Relaxed crystal structures

Zr2TaSi2 (P4/mbm), relaxed in r2SCAN:
{"group": "P4/mbm", "cell": {"a": 6.857, "c": 3.748}, "sites": [["Zr", "4g", 0.1751, 0.6751, 0], ["Ta", "2b", 0, 0, 0.5], ["Si", "4h", 0.3746, 0.8746, 0.5]]}

Zr3CoSi3 (C2/m), relaxed in r2SCAN:
{"group": "C2/m", "cell": {"a": 9.902, "b": 3.865, "c": 12.876, "beta": 110.57}, "sites": [["Zr", "4i", 0.0231, 0, 0.3794], ["Zr", "4i", 0.1051, 0, 0.9195], ["Zr", "4i", 0.2464, 0, 0.2263], ["Co", "4i", 0.2596, 0, 0.589], ["Si", "4i", 0.365, 0, 0.4526], ["Si", "4i", 0.3858, 0, 0.9246], ["Si", "4i", 0.4587, 0, 0.7616]]}

Zr5TaSi4 (P4/m), relaxed in r2SCAN:
{"group": "P4/m", "cell": {"a": 6.978, "c": 3.732}, "sites": [["Zr", "1a", 0, 0, 0], ["Zr", "4k", 0.1794, 0.3296, 0.5], ["Ta", "1c", 0.5, 0.5, 0], ["Si", "4j", 0.1258, 0.6215, 0]]}

Zr5TaSi4 (P4/mbm), relaxed in r2SCAN:
{"group": "P4/mbm", "cell": {"a": 6.981, "c": 7.453}, "sites": [["Ta", "2a", 0, 0, 0], ["Zr", "2b", 0, 0, 0.5], ["Zr", "8k", 0.1747, 0.6747, 0.2481], ["Si", "4g", 0.3751, 0.8751, 0], ["Si", "4h", 0.3776, 0.8776, 0.5]]}
